Relaxed crystal structures

KZn(CO3)F (P-6), relaxed in r2SCAN:
{"group": "P-6", "cell": {"a": 5, "c": 4.186}, "sites": [["K", "1a", 0, 0, 0], ["Zn", "1d", "1/3", "2/3", 0.5], ["C", "1f", "2/3", "1/3", 0.5], ["O", "3k", 0.3967, 0.0918, 0.5], ["F", "1c", "1/3", "2/3", 0]]}

KZnVO4 (I-4), relaxed in r2SCAN:
{"group": "I-4", "cell": {"a": 5.562, "c": 8.055}, "sites": [["K", "2b", 0, 0, 0.5], ["Zn", "2a", 0, 0, 0], ["V", "2c", 0, 0.5, 0.25], ["O", "8g", 0.1088, 0.2704, 0.1307]]}

NaZnVO4 (I-4), relaxed in r2SCAN:
{"group": "I-4", "cell": {"a": 5.163, "c": 7.989}, "sites": [["Na", "2b", 0, 0, 0.5], ["Zn", "2a", 0, 0, 0], ["V", "2c", 0, 0.5, 0.25], ["O", "8g", 0.1579, 0.278, 0.128]]}

BaZnSiO4 (I-4), relaxed in r2SCAN:
{"group": "I-4", "cell": {"a": 5.489, "c": 7.106}, "sites": [["Ba", "2b", 0, 0, 0.5], ["Si", "2a", 0, 0, 0], ["Zn", "2c", 0, 0.5, 0.25], ["O", "8g", 0.1277, 0.2096, 0.1309]]}

SrZnGeO4 (I-4), relaxed in r2SCAN:
{"group": "I-4", "cell": {"a": 5.45, "c": 6.778}, "sites": [["Sr", "2b", 0, 0, 0.5], ["Ge", "2a", 0, 0, 0], ["Zn", "2c", 0, 0.5, 0.25], ["O", "8g", 0.1639, 0.2121, 0.1451]]}

Zn2GeO4 (I-42m), relaxed in r2SCAN:
{"group": "I-42m", "cell": {"a": 4.744, "c": 8.135}, "sites": [["Ge", "2a", 0, 0, 0], ["Zn", "4d", 0, 0.5, 0.25], ["O", "8i", 0.2119, 0.2119, 0.1268]]}

Y2ZnO4 (I4/mmm), relaxed in r2SCAN:
{"group": "I4/mmm", "cell": {"a": 3.908, "c": 11.516}, "sites": [["Y", "4e", 0, 0, 0.349], ["Zn", "2a", 0, 0, 0], ["O", "4c", 0, 0.5, 0], ["O", "4d", 0, 0.5, 0.25]]}

LaZnGaO4 (I-4), relaxed in r2SCAN:
{"group": "I-4", "cell": {"a": 5.39, "c": 6.684}, "sites": [["La", "2b", 0, 0, 0.5], ["Ga", "2a", 0, 0, 0], ["Zn", "2c", 0, 0.5, 0.25], ["O", "8g", 0.1875, 0.2207, 0.1484]]}

LaZnBO4 (I-4), relaxed in r2SCAN:
{"group": "I-4", "cell": {"a": 5.174, "c": 6.2}, "sites": [["La", "2b", 0, 0, 0.5], ["B", "2a", 0, 0, 0], ["Zn", "2c", 0, 0.5, 0.25], ["O", "8g", 0.1498, 0.1864, 0.1345]]}

SrZnGeS4 (I-4), relaxed in PBEsol:
{"group": "I-4", "cell": {"a": 6.462, "c": 7.764}, "sites": [["Sr", "2b", 0, 0, 0.5], ["Ge", "2a", 0, 0, 0], ["Zn", "2c", 0, 0.5, 0.25], ["S", "8g", 0.189, 0.2093, 0.164]]}

SrZnGeO4 (I-4), relaxed in PBEsol:
{"group": "I-4", "cell": {"a": 5.431, "c": 6.753}, "sites": [["Sr", "2b", 0, 0, 0.5], ["Ge", "2a", 0, 0, 0], ["Zn", "2c", 0, 0.5, 0.25], ["O", "8g", 0.1678, 0.2123, 0.1462]]}

CaZnGeO4 (I-4), relaxed in r2SCAN:
{"group": "I-4", "cell": {"a": 5.273, "c": 7.487}, "sites": [["Ca", "2b", 0, 0, 0.5], ["Zn", "2a", 0, 0, 0], ["Ge", "2c", 0, 0.5, 0.25], ["O", "8g", 0.1735, 0.2776, 0.1257]]}

CaZnGeO4 (I-4), relaxed in r2SCAN:
{"group": "I-4", "cell": {"a": 5.267, "c": 6.634}, "sites": [["Ca", "2b", 0, 0, 0.5], ["Ge", "2a", 0, 0, 0], ["Zn", "2c", 0, 0.5, 0.25], ["O", "8g", 0.1845, 0.2126, 0.1432]]}

NaZnAsO4 (I-4), relaxed in PBEsol:
{"group": "I-4", "cell": {"a": 5.086, "c": 7.772}, "sites": [["Na", "2b", 0, 0, 0.5], ["As", "2a", 0, 0, 0], ["Zn", "2c", 0, 0.5, 0.25], ["O", "8g", 0.1694, 0.223, 0.1203]]}

NaZnPO4 (I-4), relaxed in PBEsol:
{"group": "I-4", "cell": {"a": 4.901, "c": 7.768}, "sites": [["Na", "2b", 0, 0, 0.5], ["P", "2a", 0, 0, 0], ["Zn", "2c", 0, 0.5, 0.25], ["O", "8g", 0.1547, 0.2119, 0.1117]]}

AgZnPO4 (I-4), relaxed in PBEsol:
{"group": "I-4", "cell": {"a": 4.834, "c": 8.07}, "sites": [["Ag", "2b", 0, 0, 0.5], ["P", "2a", 0, 0, 0], ["Zn", "2c", 0, 0.5, 0.25], ["O", "8g", 0.1547, 0.2122, 0.1106]]}

AgZnPO4 (I-4), relaxed in r2SCAN:
{"group": "I-4", "cell": {"a": 4.894, "c": 7.911}, "sites": [["Ag", "2b", 0, 0, 0.5], ["P", "2a", 0, 0, 0], ["Zn", "2c", 0, 0.5, 0.25], ["O", "8g", 0.1507, 0.2099, 0.1117]]}
